Relaxed surfaces of ThPt3 (R-3m)

Miller indices refer to the conventional cell with roughly a = 5.4 Å, c = 26.6 Å. A slab's termination, or an adsorbate's site, needn't be the most stable one. Unless it was free, the lattice is the bulk crystal's, which may come from another functional.

A (1 2 -3 14) slab (72 Pt and 24 Th atoms), relaxed in r2SCAN with the first 38 atoms held:
96
Lattice="12.2452 0 0 0 14.3485 0 0 0 25.6534" pbc="T T F"
Pt 9.961 0 10.866
Th 3.839 7.174 10.866
Th 10.947 3.075 10.968
Pt 6.735 9.214 11.1
Pt 0.36 0.518 11.266
Pt 3.444 4.1 11.307
Pt 0.348 7.671 11.279
Pt 3.032 1.025 11.732
Pt 6.117 4.607 11.773
Pt 6.129 11.801 11.76
Pt 11.986 10.259 11.939
Th 7.774 2.05 12.071
Pt 8.76 5.124 12.173
Th 2.638 12.299 12.173
Th 9.746 8.199 12.276
Pt 5.534 14.338 12.407
Pt 11.404 5.642 12.573
Pt 2.243 9.224 12.614
Pt 11.392 12.796 12.586
Pt 1.831 6.149 13.039
Pt 4.928 2.577 13.068
Pt 4.916 9.731 13.081
Pt 10.785 1.035 13.246
Th 6.573 7.174 13.378
Th 1.437 3.075 13.48
Pt 7.559 10.249 13.48
Th 8.546 13.324 13.583
Pt 4.333 5.114 13.715
Pt 1.042 0 13.922
Pt 10.191 3.572 13.893
Pt 10.203 10.766 13.88
Pt 0.63 11.274 14.346
Pt 3.715 0.507 14.388
Pt 3.727 7.702 14.375
Pt 9.585 6.16 14.553
Th 5.372 12.299 14.685
Pt 6.358 1.025 14.788
Th 0.236 8.199 14.788
Th 12.217 1.318 7.996
Th 1.166 7.481 8.043
Pt 10.198 3.435 8.248
Pt 0.192 4.86 8.199
Pt 9.96 10.96 8.175
Pt 7.816 12.587 8.198
Pt 10.275 13.777 8.221
Pt 3.464 8.888 8.273
Th 5.748 11.001 8.493
Pt 5.923 8.113 8.738
Pt 2.817 5.306 8.832
Pt 2.799 11.817 8.893
Pt 5.371 4.954 9.171
Pt 8.642 8.761 9.247
Pt 8.621 1.581 9.255
Th 10.126 6.204 9.328
Pt 11.273 8.958 9.336
Pt 2.115 14.322 9.256
Th 0.021 12.164 9.432
Th 4.816 2.158 9.748
Pt 7.927 4.058 9.761
Pt 1.549 2.617 9.876
Pt 4.631 13.467 9.938
Pt 1.556 9.702 9.964
Pt 7.237 13.961 10.444
Pt 7.368 6.676 10.481
Pt 4.126 10.227 10.627
Th 8.933 11.419 10.699
Pt 0.942 5.06 10.751
Pt 3.132 10.314 14.903
Th 7.387 3.955 14.955
Pt 12.193 5.146 15.026
Pt 9.082 1.412 15.21
Pt 8.952 8.698 15.173
Pt 11.688 1.907 15.716
Pt 2.519 5.671 15.69
Pt 2.526 12.757 15.778
Pt 8.392 11.315 15.892
Th 11.504 13.216 15.905
Th 4.053 3.21 16.221
Pt 5.047 6.415 16.318
Th 6.193 9.17 16.325
Pt 1.959 1.052 16.397
Pt 7.678 6.613 16.406
Pt 7.699 13.792 16.398
Pt 10.948 10.42 16.483
Pt 1.275 3.557 16.761
Pt 1.257 10.067 16.822
Pt 10.397 7.261 16.916
Th 10.572 4.373 17.16
Pt 6.045 1.596 17.432
Pt 0.61 6.485 17.38
Pt 6.121 11.938 17.406
Pt 8.503 2.787 17.455
Pt 6.359 4.413 17.479
Pt 3.883 10.513 17.454
Th 2.909 7.893 17.61
Th 4.102 14.055 17.657

A (11-20) slab (36 Pt and 12 Th atoms), relaxed in r2SCAN with the first 20 atoms held:
48
Lattice="9.3933 0 0 3.1311 9.0176 0 0 0 26.4395" pbc="T T F"
Th 4.697 0 11.864
Pt 7.828 0.008 11.864
Pt 9.378 2.292 11.864
Th 4.697 3.713 11.864
Pt 1.566 4.509 11.864
Th 7.828 5.304 11.864
Pt 3.147 6.726 11.864
Pt 4.697 9.01 11.864
Pt 2.356 2.292 13.233
Pt 7.053 2.292 13.206
Pt 5.472 6.726 13.206
Pt 10.168 6.726 13.233
Th 0 0 14.576
Pt 3.131 0.008 14.576
Pt 4.681 2.292 14.576
Th 9.393 3.713 14.576
Pt 6.262 4.509 14.576
Th 3.131 5.304 14.576
Pt 7.843 6.726 14.576
Pt 9.393 9.01 14.576
Pt 1.539 2.103 7.948
Pt 10.985 6.915 7.948
Th 9.238 3.848 9.041
Th 3.286 5.169 9.041
Pt 3.258 0.084 9.315
Pt 9.266 8.933 9.315
Th 0 0 9.378
Pt 4.778 2.28 9.416
Pt 6.262 4.509 9.421
Pt 7.747 6.738 9.416
Pt 7.326 2.179 10.189
Pt 5.199 6.839 10.189
Pt 2.343 2.374 10.449
Pt 10.181 6.644 10.449
Pt 7.04 2.374 15.991
Pt 5.484 6.644 15.991
Pt 2.629 2.179 16.25
Pt 9.895 6.839 16.25
Pt 9.474 2.28 17.024
Pt 1.566 4.509 17.019
Pt 3.05 6.738 17.024
Th 4.697 0 17.062
Pt 7.955 0.084 17.125
Pt 4.569 8.933 17.125
Th 4.542 3.848 17.398
Th 7.983 5.169 17.398
Pt 6.236 2.103 18.492
Pt 6.288 6.915 18.492

A (0001) slab (36 Pt and 12 Th atoms), relaxed in r2SCAN:
48
Lattice="5.4232 0 0 0 9.3933 0 0 0 33.6553" pbc="T T F"
Pt 5.417 9.34 7.913
Th 2.675 1.389 8.551
Th 0.026 6.402 8.584
Pt 1.558 3.608 9.958
Pt 4.281 4.224 9.964
Pt 2.42 6.231 9.984
Pt 5.105 1.602 10.076
Pt 4.154 8.348 10.137
Pt 1.467 8.804 10.154
Pt 2.732 4.667 12.237
Th 0.01 6.248 12.247
Th 2.687 1.565 12.257
Pt 5.415 3.13 12.268
Pt 2.709 7.799 12.339
Pt 5.381 0.029 12.36
Pt 1.285 4.063 14.517
Pt 0.167 1.546 14.614
Pt 3.96 3.768 14.558
Pt 2.878 6.227 14.551
Pt 1.241 8.459 14.586
Pt 3.981 8.768 14.634
Th 2.706 1.583 16.023
Th 5.414 6.237 15.983
Pt 0.023 3.185 16.787
Pt 2.67 7.768 16.816
Th 2.703 4.715 17.62
Th 5.41 9.369 17.579
Pt 2.526 0.014 18.988
Pt 4.136 2.184 18.968
Pt 1.453 2.494 19.017
Pt 4.157 7.185 19.044
Pt 5.239 4.725 19.051
Pt 1.409 6.889 19.085
Pt 2.736 1.53 21.243
Pt 5.407 3.154 21.264
Pt 2.702 7.822 21.335
Th 0.007 9.387 21.345
Th 2.684 4.705 21.356
Pt 5.385 6.285 21.365
Pt 1.227 2.148 23.449
Pt 3.963 2.605 23.465
Pt 3.012 9.351 23.527
Pt 0.274 4.721 23.619
Pt 3.836 6.728 23.639
Pt 1.135 7.345 23.645
Th 2.668 4.551 25.018
Th 0.019 0.171 25.051
Pt 2.7 1.612 25.69

A (10-11) slab (54 Pt and 18 Th atoms), relaxed in r2SCAN:
72
Lattice="9.5458 0 0 3.0811 10.3996 0 0 0 29.5023" pbc="T T F"
Pt 10.091 8.938 8.074
Pt 8.186 2.503 8.204
Th 5.854 1.011 8.292
Th 3.165 10.331 8.43
Th 7.443 6.185 8.554
Pt 3.154 0.568 9.527
Pt 1.135 2.458 9.517
Pt 5.197 8.426 9.583
Pt 4.747 5.843 9.676
Pt 2.661 7.664 9.677
Pt 7.817 8.759 9.834
Pt 3.683 3.105 9.917
Pt 6.319 3.65 9.971
Pt 8.88 4.492 10.296
Pt 9.727 7.014 10.445
Pt 10.307 9.73 10.569
Pt 8.218 1.875 10.829
Pt 2.041 5.044 10.803
Pt 3.678 10.223 11.17
Th 5.108 1.347 11.711
Th 6.574 6.599 11.812
Pt 4.578 4.558 12.035
Pt 6.22 9.594 11.986
Th 1.579 2.414 12.438
Th 3.07 7.517 12.564
Pt 9.618 5.498 12.726
Pt 8.128 0.204 12.908
Th 9.09 8.608 13.023
Th 7.548 3.448 13.106
Pt 2.575 4.88 13.926
Pt 4.437 2.848 14.122
Pt 4.147 10.102 14.055
Pt 5.93 8.055 14.249
Pt 3.716 0.205 14.449
Pt 5.226 5.403 14.553
Pt 6.313 0.958 14.751
Pt 7.854 6.157 14.751
Pt 10.482 6.912 14.95
Pt 8.911 1.71 15.053
Pt 9.778 4.26 15.254
Pt 2.015 2.213 15.447
Pt 11.271 9.467 15.38
Pt 3.587 7.435 15.576
Th 8.16 8.867 16.397
Th 6.618 3.707 16.479
Pt 4.499 1.712 16.595
Pt 6.09 6.816 16.776
Th 3.092 4.797 16.938
Th 4.584 9.901 17.065
Pt 9.488 2.721 17.517
Pt 11.13 7.757 17.467
Th 9.134 5.716 17.691
Th 7.519 0.568 17.792
Pt 2.484 2.092 18.332
Pt 4.409 0.04 18.673
Pt 4.121 7.271 18.7
Pt 5.401 2.585 18.934
Pt 5.981 5.301 19.057
Pt 6.828 7.823 19.207
Pt 9.389 8.665 19.531
Pt 12.025 9.209 19.585
Pt 7.891 3.556 19.668
Pt 3.501 4.651 19.825
Pt 10.961 6.472 19.826
Pt 10.511 3.889 19.92
Pt 9.472 1.347 19.975
Pt 5.027 9.857 19.985
Th 8.265 6.13 20.948
Th 2.997 1.984 21.072
Th 6.773 0.904 21.21
Pt 7.522 9.812 21.298
Pt 5.617 3.377 21.428

A (12-35) slab (63 Pt and 21 Th atoms), relaxed in r2SCAN with the first 31 atoms held:
84
Lattice="9.5458 0 0 1.5405 14.2655 0 0 0 27.3119" pbc="T T F"
Th 4.497 1.576 11.713
Pt 9.04 7.271 11.748
Pt 1.397 2.931 11.887
Pt 4.773 12.886 12.027
Pt 6.608 8.574 12.167
Pt 8.511 4.235 12.305
Th 3.508 9.93 12.341
Pt 1.397 5.534 12.738
Pt 2.16 12.647 12.755
Th 8.005 1.197 12.87
Pt 5.846 4.013 12.985
Pt 6.608 11.126 13.002
Th 4.497 6.73 13.399
Pt 9.04 12.425 13.435
Pt 1.397 8.086 13.573
Pt 3.232 3.774 13.713
Pt 6.608 13.728 13.854
Th 1.967 0.818 14.028
Pt 8.511 9.389 13.992
Pt 0.619 3.536 14.442
Pt 1.397 10.688 14.425
Th 8.005 6.351 14.557
Pt 5.068 2.015 14.689
Pt 5.846 9.167 14.672
Pt 7.499 3.314 15.122
Th 4.497 11.885 15.086
Pt 10.943 13.24 15.26
Pt 3.232 8.929 15.4
Pt 5.068 4.617 15.54
Pt 6.971 0.278 15.679
Th 1.967 5.973 15.714
Pt 7.589 3.566 8.153
Th 5.918 5.772 8.168
Th 10.902 14.117 8.398
Pt 8.466 9.945 8.572
Pt 10.71 11.419 8.617
Th 5.65 13.991 8.641
Pt 4.923 3.04 8.669
Pt 2.919 6.481 8.719
Pt 8.046 12.498 8.772
Pt 10.175 7.949 9.021
Pt 6.702 0.889 9.417
Pt 2.58 2.045 9.426
Pt 7.518 7.637 9.403
Pt 2.964 9.671 9.603
Pt 3.572 12.308 9.622
Th 9.436 5.265 9.67
Th 5.992 10.47 9.812
Pt 9.242 2.199 9.863
Pt 4.853 7.756 10.177
Th 3.57 4.695 10.645
Pt 6.733 3.208 10.664
Pt 9.953 13.34 10.855
Pt 1.343 0.349 11.081
Pt 6.531 5.895 11.23
Pt 2.314 7.516 11.159
Pt 7.278 13.257 11.228
Th 9.486 10.284 11.264
Pt 10.162 8.646 16.119
Pt 9.48 1.662 16.182
Th 8.09 11.47 16.152
Pt 4.165 0.058 16.273
Pt 5.033 7.173 16.375
Pt 7.598 8.14 16.714
Th 2.854 2.81 16.76
Pt 9.275 4.395 16.772
Pt 3.175 14.083 17.249
Pt 6.791 5.41 17.519
Pt 4.641 9.639 17.533
Th 2.087 11.359 17.611
Th 6.552 2.395 17.725
Pt 5.117 12.214 17.859
Pt 3.983 5.273 17.991
Pt 9.779 6.717 17.954
Pt 10.054 14.215 18.023
Pt 7.028 10.399 18.41
Pt 7.435 13.927 18.398
Th 2.836 7.822 18.627
Pt 9.89 9.342 18.645
Pt 3.571 1.08 18.717
Pt 1.6 4.432 18.796
Pt 9.192 11.887 18.855
Th 0.516 1.793 19.284
Pt 8.43 4.004 19.274

A (11-23) slab (36 Pt and 12 Th atoms), relaxed in r2SCAN with the first 18 atoms held:
48
Lattice="9.3933 0 0 -1.5655 9.4165 0 0 0 25.3837" pbc="T T F"
Th 0 0.433 10.85
Pt 6.262 1.194 11.08
Th 3.131 1.956 11.309
Pt 7.843 3.318 11.718
Pt 0.791 8.101 11.727
Pt 5.487 8.093 11.752
Pt 0 5.505 12.376
Th 3.131 5.512 12.378
Pt 6.262 5.52 12.38
Pt 0.775 2.931 13.003
Pt 5.472 2.923 13.029
Pt 7.812 7.707 13.038
Th 3.131 9.068 13.447
Pt 1.566 0.414 13.676
Th 7.828 1.175 13.905
Pt 3.147 2.537 14.315
Pt 0.791 7.312 14.349
Pt 5.487 7.32 14.323
Th 3.055 9.267 7.815
Pt 4.683 2.459 8.072
Pt -0.183 4.725 8.112
Pt 9.335 0.029 8.172
Th 7.569 2.531 8.537
Pt 1.95 1.84 8.685
Pt 5.435 8.82 9.043
Pt 0.734 8.654 9.063
Pt 3.124 4.175 9.508
Pt 4.713 6.291 9.766
Pt 1.512 6.223 9.871
Th 7.721 6.19 9.893
Pt 5.679 3.846 10.22
Pt 0.671 3.536 10.343
Pt 3.104 8.418 10.532
Pt 1.533 4.765 14.811
Pt 4.704 4.726 14.876
Th 7.856 4.875 14.907
Pt 3.093 6.903 15.693
Pt 5.193 2.117 16.002
Pt 1.157 1.756 16.06
Pt 4.64 9.074 16.196
Th 7.642 8.356 16.365
Pt 7.9 1.749 16.588
Th 3.304 0.015 16.655
Pt 5.688 6.469 16.843
Pt 0.365 6.626 16.864
Th 3.026 4.078 17.031
Pt 0.023 3.925 17.242
Pt 6.585 4.056 17.25

A (21-31) slab (54 Pt and 18 Th atoms), relaxed in r2SCAN with the first 28 atoms held:
72
Lattice="9.5458 0 0 -4.6216 13.5838 0 0 0 26.0864" pbc="T T F"
Th 0.427 10.971 11.11
Pt 1.397 3.712 11.191
Th -3.081 9.778 11.353
Pt 6.608 2.259 11.514
Th 2.957 8.584 11.596
Pt -2.046 6.882 11.943
Pt 0.619 6.181 12.085
Pt -1.684 12.954 12.103
Pt 3.232 5.43 12.238
Pt 5.846 4.679 12.391
Pt 3.527 11.49 12.374
Pt -1.035 3.978 12.534
Th 3.508 2.276 12.881
Pt -0.143 8.601 12.962
Th 0 1.083 13.124
Pt 5.068 7.148 13.286
Th 1.416 13.473 13.367
Pt -3.587 11.771 13.714
Pt 1.397 4.259 13.874
Pt -0.921 11.07 13.857
Pt 1.692 10.319 14.01
Pt 6.608 2.795 14.145
Pt 4.305 9.568 14.163
Pt -2.575 8.867 14.305
Th 1.967 7.165 14.652
Pt -1.684 13.49 14.734
Th -1.541 5.971 14.895
Pt 3.527 12.037 15.057
Pt 6.475 3.824 7.7
Th 1.176 12.587 8.137
Th -4.468 13.542 8.362
Pt 7.002 1.416 8.559
Pt 1.738 3.654 8.579
Pt -3.513 10.676 8.635
Pt -0.959 9.938 8.886
Pt 1.641 9.341 8.99
Th 2.128 6.245 9.219
Pt 6.797 7.911 9.218
Pt 4.248 8.631 9.167
Pt 3.469 11.241 9.291
Pt -1.587 12.469 9.265
Th 4.492 3.432 9.536
Th -1.589 4.935 9.825
Pt -0.172 7.647 10.016
Pt 2.209 1.336 10.238
Pt -0.452 2.056 10.236
Pt 4.952 6.236 10.272
Pt 4.794 0.567 10.436
Pt 2.757 13.389 10.671
Pt -4.094 12.687 10.932
Th 4.527 4.831 15.099
Pt 2.068 2.318 15.531
Pt -0.543 3.074 15.612
Pt 4.706 1.695 15.775
Pt 7.294 0.839 15.883
Pt 0.397 0.179 15.981
Pt -0.058 9.575 15.988
Pt 5.091 8.189 16.294
Th -3.051 10.879 16.426
Pt 1.441 4.622 16.697
Th 0.443 12.357 16.707
Pt 6.46 3.416 16.816
Pt -1.856 7.881 17.043
Pt 0.719 7.233 17.086
Th 2.787 9.548 17.055
Pt 3.305 6.405 17.256
Pt 5.881 5.894 17.382
Pt 2.754 0.585 17.484
Pt -1.11 5.177 17.461
Pt 3.188 12.154 17.65
Th 3.472 3.173 18.003
Pt -1.541 11.822 18.564

A (01-12) slab (54 Pt and 18 Th atoms), relaxed in r2SCAN with the first 28 atoms held:
72
Lattice="9.5458 0 0 0 10.8464 0 0 0 28.9304" pbc="T T F"
Th 6.465 0 12.247
Pt 1.692 2.712 12.247
Th 6.465 5.423 12.247
Pt 1.692 8.135 12.247
Pt 8.624 2.712 13.013
Pt 8.624 8.135 13.013
Th 0.427 0 13.465
Th 0.427 5.423 13.465
Pt 3.527 1.342 13.721
Pt 5.959 2.712 13.728
Pt 3.527 4.081 13.721
Pt 3.527 6.766 13.721
Pt 5.959 8.135 13.728
Pt 3.527 9.504 13.721
Pt 5.43 0 15.202
Pt 7.862 1.369 15.21
Pt 7.862 4.054 15.21
Pt 5.43 5.423 15.202
Pt 7.862 6.792 15.21
Pt 7.862 9.477 15.21
Th 1.416 2.712 15.466
Th 1.416 8.135 15.466
Pt 2.764 0 15.917
Pt 2.764 5.423 15.917
Pt 0.151 0 16.684
Th 4.924 2.712 16.684
Pt 0.151 5.423 16.684
Th 4.924 8.135 16.684
Pt 3.242 10.542 8.11
Th 2.815 2.769 8.298
Pt 0.819 0.71 8.532
Th 8.084 2.723 8.508
Pt 1.165 4.997 8.699
Th 2.198 8.053 8.89
Pt 5.257 1.358 9.147
Pt 5.161 4.134 9.314
Pt 7.637 10.841 9.327
Pt 7.493 5.504 9.402
Pt 4.933 6.739 9.398
Pt 5.294 9.553 9.478
Pt 0.15 9.48 10.51
Pt 0.057 6.788 10.591
Pt 7.073 8.06 10.784
Th 2.868 0.055 10.91
Pt 9.375 1.267 10.932
Pt 9.353 4.136 10.865
Pt 6.866 2.681 10.993
Th 2.932 5.319 10.96
Pt 4.191 2.627 11.35
Pt 4.28 8.183 11.475
Pt 7.114 5.479 17.46
Pt 7.187 10.776 17.566
Pt 4.516 10.82 17.942
Th 8.458 2.605 17.97
Th 8.521 8.198 18.03
Pt 2.014 9.409 18.003
Pt 2.034 1.439 18.053
Pt 4.314 5.343 18.143
Pt 1.775 4.088 18.36
Pt 1.685 6.777 18.416
Pt 3.894 2.79 19.525
Pt 6.456 4.025 19.527
Pt 6.083 6.836 19.46
Pt 6.231 1.42 19.62
Pt 3.748 8.135 19.61
Pt 6.14 9.488 19.763
Th 9.186 5.34 20.045
Pt 0.689 2.265 20.239
Th 3.282 0.016 20.42
Pt 1.008 8.85 20.397
Th 8.56 0.064 20.65
Pt 8.141 7.815 20.827

A (1 1 -2 18) slab (72 Pt and 24 Th atoms), relaxed in r2SCAN with the first 44 atoms held:
96
Lattice="9.3933 0 0 3.1311 18.6016 0 0 0 26.0712" pbc="T T F"
Pt 7.037 8.434 11.038
Pt 2.341 8.458 11.025
Pt 7.828 3.814 11.064
Pt 3.131 13.119 11.071
Pt 6.262 13.111 11.057
Th 9.393 13.115 11.064
Pt 7.053 17.771 11.103
Pt 11.749 17.795 11.09
Th 6.262 1.056 11.683
Pt 4.712 7.26 11.689
Th 4.697 4.2 11.76
Pt 9.378 16.597 11.754
Pt 7.037 6.086 12.339
Pt 3.131 1.442 12.378
Pt 2.341 6.063 12.352
Th 4.697 10.743 12.378
Pt 7.828 10.747 12.385
Pt 10.959 10.739 12.371
Pt 7.053 15.423 12.404
Pt 11.749 15.4 12.417
Pt 9.409 4.889 13.003
Th 4.697 17.286 12.997
Th 9.393 1.828 13.074
Pt 4.681 14.226 13.068
Pt 2.341 3.715 13.654
Pt 7.037 3.691 13.667
Pt 3.131 8.375 13.7
Pt 6.262 8.367 13.686
Th 9.393 8.371 13.693
Pt 7.053 13.028 13.732
Pt 2.356 13.051 13.719
Pt 10.959 17.672 13.693
Pt 4.712 2.517 14.318
Th 9.393 14.915 14.312
Pt 9.378 11.854 14.383
Th 7.828 18.058 14.389
Pt 2.341 1.319 14.981
Pt 7.037 1.343 14.968
Pt 1.566 5.996 15
Th 4.697 6 15.007
Pt 7.828 6.004 15.014
Pt 2.356 10.656 15.046
Pt 7.053 10.68 15.033
Pt 6.262 15.3 15.007
Th 9.363 10.86 7.93
Pt 1.557 5.207 8.21
Pt 7.502 8.293 8.409
Pt 8.542 4.229 8.54
Th 8.816 17.731 8.523
Pt 7.887 13.043 8.615
Pt 6.061 17.359 8.563
Pt 10.845 13.236 8.736
Pt 3.376 17.263 8.706
Pt 3.933 4.005 8.854
Th 4.619 9.103 8.914
Th 6.321 5.852 9.027
Pt 6.251 2.753 9.192
Pt 4.649 11.886 9.246
Pt 10.585 15.886 9.262
Pt 3.529 6.576 9.39
Pt 2.276 10.8 9.626
Th 4.677 15.066 9.645
Pt 4.055 1.44 9.707
Pt 6.988 10.776 9.7
Pt 8.552 1.525 9.811
Pt 7.785 15.446 9.756
Th 1.509 3.256 10.216
Th 9.609 6.706 10.2
Pt 1.552 0.383 10.426
Pt 9.38 9.63 10.432
Pt 9.406 0.129 15.645
Pt 4.709 9.484 15.639
Th 4.481 12.408 15.872
Th 3.188 15.859 15.855
Pt 6.305 3.668 16.315
Pt 5.538 17.589 16.261
Th 9.413 4.049 16.426
Pt 2.42 8.314 16.445
Pt 7.102 8.338 16.371
Pt 10.035 17.675 16.364
Pt 10.561 12.538 16.681
Pt 3.505 3.228 16.809
Pt 9.441 7.228 16.826
Pt 7.839 16.362 16.879
Th 7.769 13.263 17.044
Th 9.471 10.011 17.158
Pt 10.156 15.109 17.217
Pt 3.244 5.878 17.335
Pt 1.32 1.851 17.365
Th 5.274 1.383 17.548
Pt 8.029 1.755 17.508
Pt 6.203 6.071 17.456
Pt 5.548 14.886 17.532
Pt 6.588 10.821 17.663
Pt 3.14 13.907 17.862
Th 4.726 8.255 18.141

A (2 1 -3 13) slab (72 Pt and 24 Th atoms), relaxed in r2SCAN with the first 36 atoms held:
96
Lattice="12.2452 0 0 3.6028 13.8888 0 0 0 26.2988" pbc="T T F"
Th 9.843 9.094 11.186
Pt 7.565 11.813 11.332
Th 1.534 3.837 11.478
Pt 9.449 6.019 11.631
Pt 11.539 1.766 11.736
Pt 13.334 8.733 11.723
Pt 4.922 11.429 11.862
Pt 5.151 0.236 12.001
Pt 6.947 7.203 11.987
Pt 9.037 2.95 12.092
Th 4.707 5.132 12.246
Pt 14.523 11.045 12.391
Th 12.245 13.765 12.537
Pt 6.364 2.595 12.682
Th 3.935 8.508 12.828
Pt 11.851 10.69 12.982
Pt 1.695 6.437 13.087
Pt 3.491 13.404 13.073
Pt 3.721 2.211 13.212
Pt 9.349 11.874 13.338
Pt 7.553 4.907 13.351
Pt 11.439 7.621 13.443
Th 7.109 9.803 13.596
Pt 1.077 1.828 13.742
Th 11.044 4.547 13.887
Pt 8.766 7.266 14.033
Th 6.337 13.179 14.179
Pt 10.65 1.473 14.332
Pt 2.29 4.186 14.424
Pt 4.097 11.108 14.437
Pt 6.123 6.882 14.563
Pt 8.148 2.656 14.688
Pt 9.955 9.578 14.702
Pt 13.84 12.292 14.793
Th 5.908 0.585 14.947
Pt 3.479 6.499 15.092
Pt 8.515 9.207 7.665
Pt 3.478 10.881 7.854
Pt 3.127 7.109 7.994
Th 5.673 8.928 8.04
Th 8.318 11.904 8.311
Pt 4.799 13.852 8.286
Th 12.779 5.172 8.384
Pt 2.745 2.193 8.745
Th 13.64 9.054 8.782
Pt 10.787 10.112 8.757
Pt 10.653 7.355 8.946
Pt 4.919 0.536 9.022
Pt 12.399 2.388 9.145
Pt 5.675 11.53 9.231
Pt 3.33 4.708 9.255
Pt 7.904 7.306 9.419
Pt 12.121 13.393 9.534
Pt 9.778 1.761 9.727
Th 14.896 12.89 9.841
Pt 5.246 6.734 9.881
Th 7.712 4.418 9.986
Pt 7.113 1.636 10.197
Pt 10.813 4.201 10.254
Pt 12.699 11.014 10.428
Pt 4.692 2.84 10.576
Pt 2.671 6.866 10.64
Pt 10.099 12.067 10.62
Pt 6.329 9.399 10.748
Th 2.41 0.372 10.795
Pt 12.218 6.366 10.97
Th 13.313 9.277 15.155
Pt 11.095 11.946 15.444
Th 4.93 4.015 15.641
Pt 13.103 6.269 15.654
Pt 4.768 8.947 15.801
Pt 8.437 11.337 15.856
Pt 8.751 0.332 16.033
Pt 2.495 1.484 16.008
Pt 12.52 3.044 16.174
Th 11.978 0.071 16.457
Th 8.215 5.141 16.514
Pt 9.805 7.58 16.508
Pt 5.855 11.47 16.477
Pt 9.925 2.71 16.695
Pt 10.982 5.122 16.842
Pt 3.258 11.133 16.999
Pt 7.668 13.525 17.069
Pt 5.595 6.77 17.235
Th 7.348 8.915 17.225
Pt 7.273 2.175 17.306
Pt 2.553 3.999 17.366
Pt 12.898 11.915 17.451
Pt 4.611 2.127 17.637
Th 2.754 6.654 17.888
Pt 12.139 7.314 17.889
Th 10.936 9.88 17.898
Pt 13.821 9.399 17.997
Pt 6.033 4.402 18.191
Th 10.505 13.492 18.22
Pt 8.681 11.311 18.569

A (11-26) slab (45 Pt and 15 Th atoms), relaxed in r2SCAN with the first 16 atoms held:
60
Lattice="9.3933 0 0 3.1311 10.5228 0 0 0 27.2004" pbc="T T F"
Th 3.131 4.546 11.686
Pt 7.843 5.764 12.419
Pt 9.378 0.566 12.457
Th 4.697 1.785 13.19
Pt 1.566 2.466 13.6
Pt 5.472 5.058 13.593
Pt 10.168 5.072 13.57
Th 3.131 7.728 13.6
Pt 6.262 7.735 13.604
Pt 9.393 7.721 13.596
Pt 5.487 10.383 13.631
Pt 10.184 10.397 13.608
Th 7.828 3.148 14.01
Pt 3.147 4.366 14.743
Pt 7.812 9.692 14.781
Th 9.393 0.387 15.514
Pt 9.218 3.737 8.045
Th 4.593 5.056 8.468
Pt 6.729 3.442 8.735
Pt 1.884 5.246 8.926
Th 8.139 6.203 8.897
Pt 3.026 0.005 9.003
Pt 2.052 2.588 9.048
Pt 5.902 7.826 9.029
Pt 10.164 8.02 9.007
Pt 8.878 10.303 9.176
Th 3.365 10.174 9.305
Pt 4.587 2.291 10.003
Pt 3.213 7.272 10.024
Th 9.264 3.193 10.802
Pt 7.107 1.206 11.023
Pt 5.439 6.299 11.18
Pt 10.213 6.403 11.23
Pt 2.476 1.24 11.322
Th 7.814 9.01 11.331
Pt 6.315 3.762 11.4
Pt 4.757 8.995 11.43
Pt 10.98 9.092 11.381
Pt 6.21 1.171 15.8
Pt 4.675 6.364 15.82
Pt 10.899 6.46 15.77
Pt 10.049 3.693 15.878
Th 7.841 6.445 15.869
Pt 5.442 9.052 15.97
Pt 10.217 9.157 16.021
Pt 5.418 3.727 16.178
Th 3.26 1.74 16.398
Pt 7.937 2.642 17.197
Pt 3.049 8.183 17.177
Th 2.897 5.282 17.896
Pt 6.778 5.153 18.024
Pt 1.079 2.345 18.153
Pt 9.499 4.928 18.198
Pt 5.491 7.435 18.193
Pt 9.753 7.629 18.171
Th 7.516 9.252 18.304
Pt 4.378 10.21 18.274
Pt 5.796 1.491 18.465
Th 11.063 10.4 18.732
Pt 3.307 1.196 19.155

A (12-38) slab (63 Pt and 21 Th atoms), relaxed in r2SCAN with the first 32 atoms held:
84
Lattice="10.9787 0 0 -5.3579 13.3106 0 0 0 26.1059" pbc="T T F"
Pt 2.404 3.713 11.205
Pt -0.275 10.39 11.189
Th -2.787 12.136 11.327
Pt -2.547 8.918 11.481
Th 2.942 8.918 11.481
Th 8.671 5.7 11.635
Pt 8.838 0.812 11.758
Pt 6.159 7.445 11.773
Pt 1.051 5.958 11.998
Pt 3.842 5.966 12.009
Pt 4.721 3.005 12.525
Pt 7.512 3.013 12.536
Pt 2.404 1.525 12.761
Pt -0.275 8.159 12.776
Th -0.108 3.271 12.899
Pt 0.132 0.053 13.053
Th 5.621 0.053 13.053
Th 5.992 10.146 13.207
Pt 6.159 5.258 13.33
Pt 3.48 11.891 13.345
Pt -1.628 10.404 13.57
Pt 1.163 10.411 13.581
Pt 2.042 7.451 14.097
Pt 4.833 7.458 14.108
Pt -0.275 5.971 14.333
Pt -2.954 12.604 14.348
Th -2.787 7.717 14.471
Th 2.942 4.499 14.625
Pt 8.431 4.499 14.625
Th 8.671 1.281 14.779
Pt 6.159 3.026 14.917
Pt 3.48 9.703 14.901
Pt 7.624 2.482 7.931
Th 2.494 3.341 7.95
Pt -0.631 2.674 8.001
Pt 5.008 2.136 8.215
Pt 2.73 0.488 8.292
Th -1.959 10.323 8.358
Th 2.574 13.176 8.6
Pt 2.64 8.221 8.723
Pt 0.921 10.224 8.808
Pt -4.349 11.836 8.807
Pt -2.129 5.444 8.892
Pt 3.768 10.658 8.854
Pt -3.088 7.877 9.095
Pt 2.808 5.662 9.384
Pt 5.046 7.142 9.359
Pt -0.399 12.557 9.529
Th 0.051 7.447 9.553
Pt 0.289 4.479 9.751
Th 0.437 1.211 9.998
Th 5.547 4.403 9.987
Pt 6.068 9.644 10.246
Pt 8.92 3.096 10.282
Pt 6.508 1.448 10.526
Pt 3.78 1.474 10.518
Pt 4.851 11.929 10.918
Pt 1.97 11.833 11.051
Pt 3.914 1.584 15.055
Pt 1.032 1.487 15.188
Pt 2.104 11.943 15.588
Pt -0.624 11.968 15.58
Pt -3.036 10.32 15.824
Pt -0.185 3.772 15.86
Th 0.337 9.013 16.119
Th 5.446 12.205 16.108
Pt 5.595 8.937 16.355
Pt 6.282 0.859 16.577
Th 5.833 5.97 16.553
Pt 0.838 6.275 16.747
Pt 3.076 7.755 16.722
Pt -2.007 5.54 17.011
Pt -2.966 7.973 17.214
Pt 10.233 1.58 17.299
Pt 2.116 2.758 17.252
Pt 4.963 3.193 17.298
Pt 3.244 5.196 17.383
Th 3.31 0.24 17.506
Th 7.843 3.093 17.748
Pt 3.153 12.929 17.814
Pt 0.876 11.281 17.891
Pt 6.515 10.743 18.105
Th 3.39 10.075 18.156
Pt -1.741 10.935 18.175
